Relaxed point defects in CuSeSr2O3Sc (P4/nmm)

Each is one defect in a periodic cell, named by the atoms that it adds and removes. Nearby atoms may have rearranged, and its site needn't be the most stable one. Unless it was free, the lattice is the bulk crystal's, which may come from another functional.

Cu in place of one O atom (Cu17O47Sc16Se16Sr32, charge +2, atomic moments summing to 0.4 μB), loosely relaxed in r2SCAN:
128
Lattice="8.1406 8.1406 0 -8.1406 8.1406 0 0 0 15.7146" pbc="T T T"
Cu 3.05 9.158 0.028
Cu 3.059 5.245 0.087
Cu 3.057 13.061 0.087
Se 0.823 1.02 1.512
Se -3.023 5.075 1.468
Se 0.997 5.114 1.479
Cu -5.096 9.157 1.54
Se -2.871 9.16 1.535
Se 1.028 9.159 1.533
Se 5.068 9.161 1.535
Se 0.991 13.208 1.476
Se -3.02 13.25 1.471
Sr -1.032 3.089 2.993
Sr 3.054 3.364 2.971
Sr -5.086 6.814 2.971
Sr -1.004 7.091 2.995
Sr 3.052 7.173 3.006
Sr 3.054 11.147 3.006
Sr -1.005 11.23 2.995
Sr -1.031 15.233 2.992
O -0.975 1.018 4.496
O 1.136 3.051 4.528
O 3.053 5.202 4.519
O -7.003 7.128 4.528
O -3.171 7.126 4.53
O -1.061 9.16 4.493
O -3.172 11.192 4.534
O 3.054 13.116 4.519
O -3.017 3.041 4.555
O -1.018 5.089 4.626
O 0.982 7.137 4.559
O 5.122 7.136 4.553
O 0.982 11.183 4.555
O -1.017 13.231 4.625
O 3.052 9.159 4.684
Sc 0.99 1.019 4.806
Sc -3.026 9.159 4.808
Sc -3.054 5.064 4.905
Sc 1.019 5.112 4.904
Sc 5.087 5.113 4.905
Sc 0.993 9.16 4.899
Sc 5.112 9.159 4.9
Sc 1.019 13.208 4.904
Sr -1.005 2.983 6.568
Sr 3.049 3.18 6.604
Sr -5.087 6.997 6.604
Sr 3.057 7.052 6.562
Sr -1.03 7.193 6.567
Sr 7.129 7.192 6.568
Sr -1.022 11.126 6.566
Sr 3.051 11.264 6.562
O 0.978 1.019 6.779
O -3.011 9.156 6.78
O -3.23 5.074 6.864
O 1.196 5.098 6.863
O 4.911 5.102 6.865
O 0.755 9.16 6.86
O 5.352 9.158 6.86
O 1.196 13.221 6.863
O -0.987 3.239 8.932
O -1.041 6.917 8.926
O 3.054 7.335 8.934
O 3.054 10.98 8.934
O -1.041 11.397 8.926
O -0.989 15.073 8.932
O -5.09 7.321 8.951
O -5.091 10.992 8.951
Sr -7.013 9.158 9.222
Sr -3.171 9.158 9.215
Sr 1.107 9.158 9.249
Sr -2.963 5.077 9.262
Sr 0.928 5.09 9.26
Sr 5.004 9.158 9.25
Sr -2.963 13.238 9.262
Sr 0.929 13.227 9.26
Sc -1.011 3.055 10.905
Sc -5.088 7.125 10.925
Sc -1.019 7.111 10.896
Sc 3.054 7.131 10.906
Sc -5.088 11.188 10.925
Sc -1.019 11.201 10.895
Sc 3.054 11.181 10.906
Sc -1.011 15.256 10.905
O -1.01 9.156 11.126
O 7.121 9.156 11.149
O -3.048 3.05 11.22
O 1.019 3.057 11.249
O 3.053 5.09 11.159
O -3.05 7.112 11.239
O 1.015 7.12 11.221
O 5.092 7.121 11.222
O -3.05 11.198 11.24
O 1.015 11.191 11.221
O 3.053 13.222 11.159
O 1.018 15.255 11.249
O -1.016 5.085 11.307
O -5.084 9.156 11.324
O 3.052 9.156 11.315
O -1.017 13.227 11.308
Sr 0.974 1.015 12.729
Sr -2.986 9.154 12.7
Sr -3.047 5.064 12.776
Sr 1.012 5.108 12.775
Sr 5.093 5.105 12.776
Sr 1.015 9.155 12.763
Sr 5.088 9.155 12.766
Sr 1.011 13.204 12.776
Se 3.051 7.141 14.244
Se 3.047 11.171 14.242
Se -1.02 3.043 14.255
Se 3.046 3.182 14.266
Se -5.092 6.985 14.263
Se -1.025 7.114 14.262
Se -1.025 11.184 14.256
Se -1.017 15.258 14.258
Cu -4.988 9.153 14.952
Cu -0.839 9.148 15.625
Cu 6.931 9.15 15.627
Cu 1.004 3.028 15.712
Cu -1 5.065 15.711
Cu -7.128 7.168 15.707
Cu -3.057 7.195 15.706
Cu 1.035 7.164 15.71
Cu 5.065 7.162 15.711
Cu -3.054 11.131 15.707
Cu 1.031 11.156 15.712
Cu 5.064 11.158 15.712
Cu -1.007 13.214 15.709

Cu in place of one O atom (Cu17O47Sc16Se16Sr32, charge -2, atomic moments summing to 0.4 μB), loosely relaxed in r2SCAN:
128
Lattice="8.1406 8.1406 0 -8.1406 8.1406 0 0 0 15.7146" pbc="T T T"
Cu -1.026 5.062 -0.001
Cu 3 5.104 0.005
Cu -5.125 9.169 0.007
Cu -1.011 9.224 0.004
Cu 3.026 9.214 0.01
Cu 7.065 9.161 0.006
Cu 1.079 11.184 0.001
Cu 1.039 15.232 0.001
Se 0.985 1.01 1.433
Se -3.062 5.059 1.44
Se 5.064 5.076 1.439
Se -3.062 9.16 1.434
Se 1.004 13.201 1.417
Se 0.99 5.074 1.452
Se 1.005 9.154 1.466
Se 5.058 9.165 1.46
Sr -5.071 7.089 2.91
Sr -1.023 7.121 2.905
Sr 3.028 7.122 2.911
Sr 7.065 7.087 2.932
Sr -5.124 11.143 2.941
Sr -1.021 11.243 2.949
Sr -1.037 3.006 2.975
Sr 3.033 11.245 2.962
O 1.006 15.192 4.096
O 0.995 3.022 4.432
O -1.021 5.081 4.406
O 3.01 5.063 4.363
O -3.015 7.127 4.395
O 5.003 7.101 4.431
O 7.066 9.098 4.423
O -1.015 9.184 4.397
O 3.022 9.188 4.391
O 1.001 11.236 4.382
O 1.003 7.134 4.478
O -5.076 9.109 4.452
O -3.077 11.188 4.469
O -5.085 5.106 4.589
O 5.074 11.198 4.58
O -1.06 13.238 4.627
Sc 1.002 5.067 4.743
Sc 1.006 9.184 4.747
Sc -3.038 5.11 4.834
Sc 5.012 5.068 4.814
Sc -7.143 9.022 4.774
Sc 5.044 9.146 4.813
Sc -3.04 9.16 4.781
Sc 1.003 13.302 4.925
Sr 2.964 3.105 6.529
Sr -0.938 3.2 6.546
Sr -1.004 7.146 6.498
Sr 2.988 7.105 6.506
Sr -0.928 11.132 6.503
Sr 2.954 11.141 6.494
Sr 6.737 7.082 6.602
Sr -4.811 7.201 6.579
O 0.998 5.085 6.749
O 4.792 5.143 6.784
O -2.895 5.328 6.792
O 4.844 8.948 6.78
O -2.898 9.036 6.767
O 0.986 9.22 6.757
O 1.023 12.679 6.842
Cu -7.335 8.876 7.091
O 2.752 7.086 8.913
O -1.226 11.193 8.922
O 3.375 11.234 8.878
O -1.276 14.748 8.936
O -1.273 3.374 8.953
O -4.778 7.194 9.006
O -0.852 7.152 8.956
O -4.881 11.112 9.004
Sr 5.187 9.372 9.125
Sr 0.934 13.436 9.054
Sr -3.04 5.136 9.19
Sr 0.972 5.154 9.192
Sr 1.006 9.071 9.209
Sr -3.02 9.213 9.193
Sr -3.092 13.101 9.186
Sr -6.852 9.218 9.488
Sc 7.078 7.081 10.823
Sc 3.096 11.233 10.835
Sc -1.022 3.113 10.888
Sc 3.056 7.14 10.869
Sc -0.999 11.226 10.894
Sc -4.996 7.121 10.959
Sc -0.981 7.149 10.952
Sc -5.024 11.222 10.983
O -1.003 1.025 11.055
O -7.106 7.137 11.102
O 1.054 11.224 11.102
O 1.036 3.058 11.189
O 3.067 5.107 11.236
O -0.967 9.191 11.236
O 3.068 9.186 11.156
O -3.029 3.062 11.33
O -5.026 5.104 11.263
O -0.969 5.125 11.311
O 5.074 7.137 11.258
O 1.045 7.155 11.342
O -2.985 7.151 11.35
O -5.063 9.169 11.353
O -3.015 11.211 11.352
O -0.999 13.23 11.364
Sr 5.101 9.163 12.724
Sr 1.051 13.247 12.714
Sr 1.007 1.012 12.797
Sr -3.013 5.091 12.809
Sr 1.05 5.106 12.79
Sr 5.113 5.123 12.801
Sr -3.001 9.183 12.822
Sr 1.066 9.203 12.759
Se -0.991 3.044 14.223
Se -5.075 7.136 14.243
Se 7.154 7.153 14.228
Se -0.963 11.221 14.24
Se 3.079 11.203 14.219
Se 3.073 3.072 14.252
Se -0.978 7.144 14.282
Se 3.093 7.155 14.261
Cu -3.02 3.026 15.695
Cu 1.031 3.02 15.711
Cu -5.097 5.098 15.699
Cu -3.019 7.104 15.708
Cu 1.078 7.124 15.709
Cu 5.138 7.126 15.713
Cu -2.995 11.189 15.711
Cu -1.044 13.267 15.713

Cu in place of one Se atom (Cu17O48Sc16Se15Sr32, charge +1), relaxed in r2SCAN:
128
Lattice="8.1406 8.1406 0 -8.1406 8.1406 0 0 0 15.7146" pbc="T T T"
Cu 1.016 3.069 0.012
Cu 1.018 7.111 0.008
Cu -5.063 9.157 0.007
Cu -1.05 9.158 0.007
Cu 3.085 9.157 0.006
Cu 7.104 9.157 0.004
Cu 1.017 11.207 0.007
Cu 1.018 15.252 0.007
Cu 1.018 1.017 1.233
Se -3.052 5.09 1.465
Se 1.018 5.067 1.46
Se 5.09 5.09 1.464
Se -3.081 9.158 1.485
Se 1.019 9.159 1.454
Se 5.119 9.16 1.483
Se 1.019 13.252 1.459
Sr -1.034 3.072 2.948
Sr 3.068 3.072 2.948
Sr -5.072 7.105 2.949
Sr 7.107 7.106 2.949
Sr -1.017 7.125 2.96
Sr 3.053 7.125 2.959
Sr -1.018 11.193 2.96
Sr 3.053 11.193 2.96
O -1.005 1.019 4.443
O 1.018 3.044 4.449
O -7.123 7.133 4.448
O -5.101 9.159 4.443
O -3.053 3.054 4.507
O -5.088 5.087 4.503
O -1.018 5.09 4.505
O 3.053 5.091 4.503
O -3.053 7.123 4.508
O 1.017 7.12 4.507
O 5.088 7.123 4.508
O -1.023 9.159 4.511
O 3.058 9.158 4.511
O -3.054 11.194 4.506
O 1.017 11.198 4.506
O -1.018 13.227 4.504
Sc 1.017 1.018 4.834
Sc -3.053 5.088 4.833
Sc 1.018 5.078 4.823
Sc 5.088 5.088 4.832
Sc -3.066 9.159 4.822
Sc 1.017 9.159 4.839
Sc 5.101 9.159 4.823
Sc 1.017 13.24 4.824
Sr -1.024 3.056 6.515
Sr 3.059 3.059 6.515
Sr -5.086 7.119 6.514
Sr -1.024 7.12 6.509
Sr 3.059 7.117 6.509
Sr 7.12 7.121 6.514
Sr -1.026 11.198 6.509
Sr 3.06 11.2 6.509
O 1.019 1.02 6.809
O -3.054 5.088 6.814
O 1.018 5.054 6.805
O 5.088 5.09 6.814
O -3.095 9.159 6.805
O 1.017 9.159 6.818
O 5.126 9.158 6.806
O 1.016 13.262 6.806
O -1.013 3.048 8.922
O 3.05 3.05 8.922
O -5.093 7.126 8.922
O -1.032 7.108 8.916
O 3.069 7.109 8.916
O -1.033 11.207 8.916
O 3.069 11.206 8.916
O -1.012 15.267 8.922
Sr 1.016 1.015 9.225
Sr -3.054 5.086 9.22
Sr 1.02 5.086 9.215
Sr 5.087 5.087 9.22
Sr -3.056 9.159 9.215
Sr 1.016 9.156 9.226
Sr 5.095 9.159 9.216
Sr 1.019 13.233 9.217
Sc -1.015 3.05 10.903
Sc 3.051 3.051 10.903
Sc -5.091 7.125 10.903
Sc -1.021 7.12 10.898
Sc 3.057 7.119 10.898
Sc 7.126 7.125 10.903
Sc -1.021 11.196 10.898
Sc 3.057 11.196 10.899
O -1.017 1.017 11.245
O -3.048 3.054 11.244
O 1.018 3.053 11.245
O -5.087 5.091 11.244
O -1.018 5.084 11.242
O 3.053 5.084 11.244
O -7.123 7.122 11.247
O -3.057 7.121 11.242
O 1.018 7.12 11.212
O 5.093 7.121 11.243
O -5.088 9.158 11.243
O -1.02 9.158 11.214
O 3.056 9.158 11.214
O -3.056 11.194 11.244
O 1.018 11.195 11.212
O -1.018 13.232 11.243
Sr 1.018 1.018 12.787
Sr -3.052 5.088 12.779
Sr 1.018 5.091 12.773
Sr 5.088 5.087 12.779
Sr -3.05 9.158 12.768
Sr 1.017 9.158 12.761
Sr 5.086 9.158 12.768
Sr 1.018 13.224 12.772
Se -1.006 7.14 14.225
Se 3.043 7.138 14.225
Se -1.007 11.179 14.226
Se 3.043 11.179 14.225
Se -1.002 3.038 14.316
Se 3.037 3.036 14.319
Se -5.101 7.137 14.316
Se 7.136 7.137 14.315
Cu -1.029 5.163 15.708
Cu 3.064 5.162 15.709
Cu -2.983 7.124 15.703
Cu 5.019 7.127 15.703
Cu -2.983 11.193 15.704
Cu 5.018 11.193 15.703
Cu -1.026 13.156 15.708
Cu 3.064 13.154 15.709

Cu in place of one Se atom (Cu17O48Sc16Se15Sr32, charge -1), relaxed in r2SCAN:
128
Lattice="8.1406 8.1406 0 -8.1406 8.1406 0 0 0 15.7146" pbc="T T T"
Cu 3.074 5.13 0.003
Cu 1.023 7.192 0.004
Cu -0.949 9.158 0.012
Cu 2.984 9.161 0.01
Cu 1.01 11.126 0.003
Cu -1.089 1.395 0.211
Cu 0.636 3.131 0.207
Cu -6.745 7.049 0.206
Cu -5.014 8.779 0.213
Cu 1.019 1.02 1.182
Se -3.05 5.086 1.482
Se 1.012 5.188 1.47
Se -2.954 9.143 1.472
Se 1.02 9.158 1.537
Se 4.988 9.169 1.468
Se 1.025 13.132 1.47
Se -3.049 13.226 1.495
Sr 7.158 7.169 2.838
Sr -5.124 11.15 2.839
Sr -1.036 3.072 2.936
Sr -5.067 7.102 2.938
Sr 3.051 7.124 2.94
Sr -1.012 11.191 2.939
Sr -1.016 7.119 2.961
Sr 3.054 11.196 2.962
O -1.009 1.018 4.448
O 1.021 3.042 4.443
O -7.124 7.134 4.447
O -1.017 5.096 4.544
O 3.054 5.081 4.471
O -3.042 7.122 4.542
O 1.022 7.118 4.532
O 5.092 7.124 4.473
O -5.094 9.158 4.46
O -1.018 9.158 4.531
O 3.056 9.157 4.537
O -3.056 11.192 4.47
O 1.016 11.197 4.532
O 5.079 11.194 4.539
O -1.017 13.236 4.471
O 3.054 13.221 4.543
Sc 1.017 1.018 4.805
Sc 1.028 5.072 4.805
Sc 5.089 5.088 4.777
Sc -3.063 9.167 4.808
Sc 1.019 9.158 4.835
Sc 5.102 9.151 4.807
Sc 1.009 13.244 4.804
Sc -3.052 5.087 4.867
Sr -0.999 3.032 6.499
Sr 3.069 3.069 6.481
Sr -5.105 7.134 6.495
Sr -1.007 7.138 6.472
Sr 3.073 7.1 6.488
Sr 7.112 7.114 6.481
Sr -1.042 11.211 6.489
Sr 3.043 11.188 6.471
O 1.007 1.028 6.785
O 1.063 5.027 6.794
O -3.056 5.093 6.846
O 5.086 5.092 6.779
O 5.139 9.118 6.795
O -3.085 9.195 6.795
O 1.014 9.164 6.812
O 0.981 13.279 6.793
O -0.956 2.997 8.905
O 3.094 7.078 8.908
O -5.158 7.192 8.902
O -0.957 7.166 8.862
O 3.001 11.145 8.861
O -5.069 11.203 8.917
O -1.067 11.247 8.909
O -1.026 15.246 8.917
Sr 1.012 1.02 9.216
Sr -3.054 5.09 9.233
Sr 1.033 5.07 9.206
Sr 5.083 5.09 9.204
Sr 5.113 9.144 9.208
Sr -3.067 9.171 9.208
Sr 1.016 9.16 9.201
Sr 1.011 13.244 9.206
Sc -1.002 7.136 10.841
Sc 3.038 11.182 10.84
Sc -1.003 3.04 10.898
Sc 3.052 3.053 10.907
Sc -5.101 7.137 10.895
Sc 3.066 7.11 10.896
Sc 7.125 7.124 10.906
Sc -1.03 11.208 10.897
O -1.009 5.096 11.111
O -3.045 7.13 11.104
O 5.081 11.187 11.104
O 3.046 13.223 11.112
O 1.026 3.051 11.244
O 1.029 7.122 11.192
O 3.057 9.15 11.185
O -5.089 9.167 11.242
O -1.02 9.168 11.187
O 7.123 9.151 11.242
O 1.008 11.195 11.193
O 1.01 15.267 11.245
O 3.056 5.082 11.257
O 5.095 7.12 11.256
O -3.059 11.198 11.257
O -1.02 13.236 11.257
Sr -3.052 5.087 12.684
Sr 1.017 9.158 12.74
Sr 1.019 5.083 12.783
Sr 5.089 5.088 12.815
Sr -3.059 9.161 12.78
Sr 5.094 9.157 12.781
Sr 1.015 13.236 12.783
Sr 1.017 1.018 12.876
Se -1.122 3.163 14.093
Se -4.984 7.014 14.095
Se -0.99 7.148 14.202
Se 3.049 7.13 14.232
Se -1.02 11.186 14.237
Se 3.023 11.172 14.203
Se 2.977 2.992 14.428
Se -0.94 15.329 14.431
Cu -1.05 5.147 15.701
Cu -3.004 7.084 15.677
Cu 5.063 7.118 15.702
Cu -3.041 11.184 15.703
Cu 5.038 11.226 15.678
Cu -1.028 13.188 15.712
Cu 3.088 13.176 15.705

Cu in place of one Se atom (Cu17O48Sc16Se15Sr32, charge -3), loosely relaxed in r2SCAN:
128
Lattice="8.1406 8.1406 0 -8.1406 8.1406 0 0 0 15.7146" pbc="T T T"
Cu -1.008 5.022 0.004
Cu -5.088 5.173 0.007
Cu 1.002 7.08 0.001
Cu -0.99 9.151 0.004
Cu 3.021 9.201 0.004
Cu 1.026 11.23 0.004
Cu -1.033 13.174 -0.001
Cu -0.914 1.538 0.385
Cu -5.191 8.607 0.383
Se -2.99 9.165 1.431
Se 5.019 9.173 1.43
Se 1.013 13.247 1.447
Se -3.051 5.074 1.485
Se 1.014 5.088 1.463
Se 1.016 9.155 1.451
Se -3.06 13.214 1.48
Cu -7.131 9.116 1.847
Sr -1.016 7.114 2.923
Sr 3.043 7.12 2.917
Sr 7.151 7.208 2.905
Sr -5.141 11.094 2.901
Sr -1.006 11.21 2.925
Sr 3.051 11.211 2.932
Sr -1.004 3.034 3
Sr -5.118 7.116 3.006
O -3.04 7.123 4.436
O 5.082 7.134 4.405
O 1.011 11.184 4.406
O 1.022 3.09 4.524
O 3.062 5.086 4.48
O -1 9.151 4.463
O 3.038 9.171 4.461
O -1.012 13.246 4.5
O -1.014 5.112 4.562
O 1.031 7.137 4.552
O -3.026 11.19 4.582
O 5.074 11.197 4.641
O 3.046 13.206 4.576
O -5.043 9.161 4.699
O 7.082 9.154 4.72
Sc 1.034 5.101 4.817
Sc 5.089 5.096 4.799
Sc -7.122 9.151 4.753
Sc 1.018 9.165 4.797
Sc -3.05 5.101 4.878
Sc -3.019 9.15 4.853
Sc 5.052 9.149 4.87
Sc 1.005 13.197 4.892
O 1.029 15.233 4.863
Sr -0.858 3.029 6.49
Sr 2.932 3.035 6.472
Sr -1.059 7.116 6.5
Sr 3.113 7.09 6.508
Sr 7.028 7.138 6.471
Sr -5.002 7.176 6.496
Sr 2.952 11.149 6.496
Sr -0.949 11.15 6.507
O 1.033 1.325 6.844
O 1.069 4.988 6.813
O -3.048 5.346 6.846
O 5.083 5.301 6.789
O 4.932 8.925 6.837
O -2.908 8.962 6.832
O 1.017 9.33 6.784
O 0.975 12.87 6.853
O -1.242 3.016 8.884
O 2.841 7.142 8.915
O -5.374 7.154 8.878
O -0.697 7.17 8.879
O 3.216 11.13 8.885
O -4.834 11.203 8.889
O -1.236 11.17 8.906
O -0.824 15.284 8.89
Sr -3.058 4.978 9.21
Sr 1.034 5.195 9.213
Sr -7.141 9.076 9.187
Sr 1.051 9.086 9.184
Sr 5.073 9.231 9.211
Sr -3.044 9.252 9.214
Sr -3.043 13.142 9.189
Sr 1.008 13.318 9.21
Sc -0.993 7.134 10.838
Sc -1.025 3.05 10.87
Sc -5.099 7.127 10.858
O -3.042 7.122 10.947
Sc 3.047 7.13 10.894
Sc -5.07 11.197 10.865
Sc -1.027 11.189 10.884
Sc 3.045 11.183 10.864
Sc -1.011 15.267 10.876
O 1.025 3.059 11.069
O -1.011 5.099 11.097
O 5.087 7.129 11.104
O 1.009 11.188 11.119
O -1.019 13.225 11.139
O 3.044 13.22 11.091
O 3.055 5.094 11.151
O -5.077 9.164 11.186
O -1.024 9.156 11.207
O 3.051 9.158 11.216
O 7.119 9.158 11.198
O 5.072 11.187 11.2
O 1.023 7.123 11.305
O -3.049 11.195 11.288
O 1.011 15.259 11.282
Sr -3.042 5.088 12.7
Sr 1.023 1.027 12.754
Sr 1.017 5.076 12.781
Sr 5.085 5.094 12.758
Sr -3.066 9.16 12.787
Sr 1.015 9.163 12.774
Sr 5.106 9.172 12.789
Sr 1.019 13.244 12.782
Se -4.971 7.031 14.033
Se -1.094 3.156 14.056
Se 3.082 3.143 14.212
Se -1.034 7.121 14.226
Se 3.047 7.162 14.208
Se -0.993 11.169 14.197
Se 3.05 11.21 14.218
Se -1.073 15.187 14.208
Cu 1.305 2.209 15.546
Cu -7.409 7.936 15.53
Cu -2.994 3.095 15.671
Cu 3.049 5.152 15.712
Cu -3.102 7.078 15.697
Cu 5.059 7.102 15.712
Cu -3.016 11.202 15.69

Cu in place of one Se atom (Cu17O48Sc16Se15Sr32, charge -2, atomic moments summing to 0.5 μB), relaxed in r2SCAN:
128
Lattice="8.1406 8.1406 0 -8.1406 8.1406 0 0 0 15.7146" pbc="T T T"
Cu -1.02 5.131 0.003
Cu 3.058 5.132 0.004
Cu 3.05 9.176 -0.002
Cu 1.021 11.261 0.004
Cu -1.032 13.192 0.006
Cu 3.065 13.196 0.006
Cu -0.978 1.019 0.234
Cu -5.123 9.147 0.244
Se 1.018 5.031 1.439
Se 1.017 9.154 1.425
Se 1.016 13.314 1.427
Se -3.051 5.078 1.475
Se -3.001 9.17 1.462
Se 5.04 9.167 1.465
Se -3.056 13.219 1.477
Cu -7.125 9.116 1.769
Sr -1.008 7.11 2.934
Sr 3.043 7.11 2.933
Sr -1.007 11.22 2.941
Sr 3.042 11.22 2.943
Sr -0.994 3.001 2.955
Sr -5.107 7.157 2.961
Sr 7.14 7.158 2.959
Sr -5.111 11.142 2.954
O -3.041 7.128 4.429
O 5.076 7.128 4.429
O 1.018 11.186 4.408
O 1.017 3.085 4.517
O -1.019 5.095 4.519
O 3.055 5.095 4.514
O 1.017 7.134 4.545
O -1 9.162 4.464
O 3.036 9.162 4.464
O -1.011 13.23 4.535
O 3.047 13.229 4.537
O -3.033 11.193 4.605
O 5.068 11.194 4.611
O -5.047 9.156 4.684
O 7.082 9.157 4.684
Sc -3.051 5.098 4.839
Sc 1.018 5.098 4.822
Sc 5.087 5.097 4.835
Sc -7.123 9.154 4.764
Sc 1.018 9.165 4.804
O 1.018 15.235 4.817
Sc 5.053 9.15 4.861
Sc -3.017 9.151 4.861
Sc 1.017 13.2 4.889
Sr -0.889 3.031 6.484
Sr 2.926 3.032 6.485
Sr -1.066 7.104 6.516
Sr 3.103 7.102 6.516
Sr -5.004 7.157 6.486
Sr 7.039 7.158 6.485
Sr -0.941 11.155 6.516
Sr 2.976 11.156 6.517
O 1.016 1.305 6.843
O 1.023 4.988 6.814
O -3.045 5.317 6.815
O 5.079 5.312 6.813
O -2.914 8.949 6.834
O 4.955 8.944 6.834
O 1.019 9.328 6.791
O 1.018 12.881 6.849
O -1.259 3.051 8.883
O -5.312 7.128 8.885
O -0.776 7.15 8.909
O 2.816 7.154 8.91
O -4.846 11.19 8.885
O -1.208 11.167 8.911
O 3.246 11.166 8.911
O -0.801 15.268 8.887
Sr -3.062 4.993 9.193
Sr 1.018 5.198 9.21
Sr -7.124 9.069 9.175
Sr 1.017 9.084 9.193
Sr -3.033 9.244 9.207
Sr 5.066 9.241 9.207
Sr -3.044 13.135 9.193
Sr 1.016 13.299 9.206
Sc -1.033 3.057 10.854
Sc -5.096 7.121 10.861
Sc -1.004 7.13 10.879
Sc 3.04 7.131 10.882
Sc -5.072 11.198 10.856
Sc -1.022 11.188 10.889
Sc 3.059 11.188 10.888
Sc -1.01 15.262 10.864
O 1.018 3.062 11.065
O -3.05 7.126 11.066
O 5.086 7.126 11.074
O 1.018 11.187 11.127
O -1.015 5.094 11.152
O 3.052 5.094 11.15
O -5.082 9.16 11.178
O -1.019 9.158 11.217
O 3.056 9.159 11.22
O 7.118 9.161 11.179
O -1.015 13.225 11.153
O 3.051 13.225 11.151
O 1.018 7.125 11.307
O -3.049 11.193 11.271
O 5.085 11.193 11.272
O 1.017 15.253 11.276
Sr 1.019 1.031 12.694
Sr -3.048 5.093 12.744
Sr 5.085 5.094 12.745
Sr 1.019 5.079 12.773
Sr -3.074 9.159 12.773
Sr 1.019 9.16 12.78
Sr 5.111 9.159 12.775
Sr 1.018 13.237 12.778
Se -1.029 3.122 14.184
Se 3.074 3.125 14.185
Se -5.052 7.062 14.175
Se -1.036 7.138 14.224
Se 3.068 7.142 14.227
Se -1.008 11.186 14.219
Se 3.052 11.189 14.221
Se -1.052 15.201 14.185
Cu 1.031 2.286 15.444
Cu -7.122 7.857 15.435
Cu -3.002 3.049 15.703
Cu -3.111 7.124 15.709
Cu 1.013 7.057 15.712
Cu 5.129 7.122 15.708
Cu -1.013 9.166 15.71
Cu -3.081 11.195 15.696

Cu in place of one Se atom (Cu17O48Sc16Se15Sr32, charge -4, atomic moments summing to 0.5 μB), loosely relaxed in r2SCAN:
128
Lattice="8.1406 8.1406 0 -8.1406 8.1406 0 0 0 15.7146" pbc="T T T"
Cu 1.378 2.303 0
Cu -1.005 5.006 0.003
Cu 3.011 5.085 0.008
Cu -5.099 5.22 0.002
Cu -0.964 9.17 0.004
Cu 3.008 9.184 0.004
Cu -1.002 13.244 0.008
Cu -0.859 1.539 0.408
Cu -5.242 8.601 0.389
Se -2.975 9.18 1.41
Se 5.01 9.164 1.427
Se -3.061 13.21 1.448
Se 1.023 13.176 1.449
Se -3.055 5.077 1.477
Se 1.005 5.161 1.472
Se 1.019 9.149 1.475
Cu -7.125 9.11 1.877
Sr -1.026 7.124 2.92
Sr 3.054 7.124 2.917
Sr 7.143 7.181 2.885
Sr -5.142 11.113 2.887
Sr -1.011 11.209 2.923
Sr 3.054 11.205 2.932
Sr -0.971 3.038 2.983
Sr -5.134 7.114 2.987
O -3.043 7.125 4.437
O 5.076 7.133 4.419
O 1.011 11.181 4.417
O 3.063 5.101 4.496
O -1.001 9.153 4.468
O 3.04 9.171 4.477
O -1.01 13.238 4.512
O 1.026 3.099 4.557
O -1.014 5.122 4.561
O 1.03 7.142 4.565
O -3.016 11.192 4.608
O 5.073 11.198 4.647
O 3.045 13.199 4.574
Sc -7.121 9.146 4.733
O -5.042 9.16 4.713
O 7.084 9.155 4.722
Sc 1.034 5.107 4.82
Sc 5.091 5.098 4.81
Sc 1.018 9.166 4.795
Sc -3.051 5.102 4.869
Sc 5.062 9.149 4.865
Sc -3.023 9.151 4.851
Sc 1.007 13.193 4.898
O 1.033 15.225 4.899
Sr -0.856 3.014 6.483
Sr 2.923 3.027 6.468
Sr -1.05 7.121 6.497
Sr 3.103 7.091 6.502
Sr -5.017 7.183 6.493
Sr 7.049 7.164 6.474
Sr -0.955 11.142 6.502
Sr 2.961 11.148 6.491
O 1.06 5.01 6.817
O -3.043 5.344 6.84
O 5.086 5.309 6.797
O 4.942 8.924 6.835
O -2.906 8.955 6.83
O 1.016 9.328 6.782
O 1.03 1.322 6.858
O 0.981 12.854 6.858
O -1.227 3.018 8.889
O -5.364 7.165 8.883
O -0.708 7.166 8.873
O 2.829 7.161 8.902
O 3.224 11.113 8.873
O -4.852 11.189 8.894
O -1.233 11.155 8.89
O -0.82 15.296 8.899
Sr -3.057 4.971 9.202
Sr 1.037 5.188 9.212
Sr -7.141 9.089 9.201
Sr 1.037 9.087 9.17
Sr 5.091 9.23 9.204
Sr -3.053 9.251 9.206
Sr -3.052 13.137 9.189
Sr 1.007 13.335 9.206
Sc -0.994 7.136 10.831
Sc 3.048 11.179 10.847
Sc -1.024 3.046 10.881
Sc -5.101 7.131 10.868
O -3.04 7.122 10.94
Sc 3.042 7.135 10.875
Sc -5.079 11.194 10.879
Sc -1.026 11.184 10.863
Sc -1.008 15.271 10.892
O 1.02 3.066 11.069
O -1.015 5.102 11.085
O 3.056 5.1 11.121
O 5.082 7.13 11.066
O 1.012 11.183 11.1
O -1.017 13.219 11.101
O 3.043 13.215 11.071
O -5.078 9.163 11.19
O -1.021 9.155 11.2
O 3.047 9.158 11.212
O 7.119 9.159 11.209
O 5.069 11.187 11.197
O 1.02 7.124 11.299
O -3.045 11.193 11.262
O 1.013 15.255 11.288
Sr -3.043 5.086 12.697
Sr 5.082 5.09 12.74
Sr 1.013 5.084 12.777
Sr -7.119 9.154 12.844
Sr -3.061 9.163 12.784
Sr 1.016 9.161 12.77
Sr 5.097 9.174 12.79
Sr 1.02 13.234 12.776
Se -1.096 3.149 14.037
Se -4.972 7.035 13.995
Se 3.077 3.148 14.137
Se -1.083 15.168 14.13
Se -1.037 7.124 14.226
Se 3.051 7.142 14.209
Se -0.989 11.186 14.192
Se 3.054 11.212 14.225
Cu -3.052 11.204 15.636
Cu -2.946 3.077 15.706
Cu -3.155 7.09 15.708
Cu 1.005 7.122 15.698
Cu 5.093 7.116 15.689
Cu -7.486 7.824 15.687
Cu 1.028 11.184 15.71
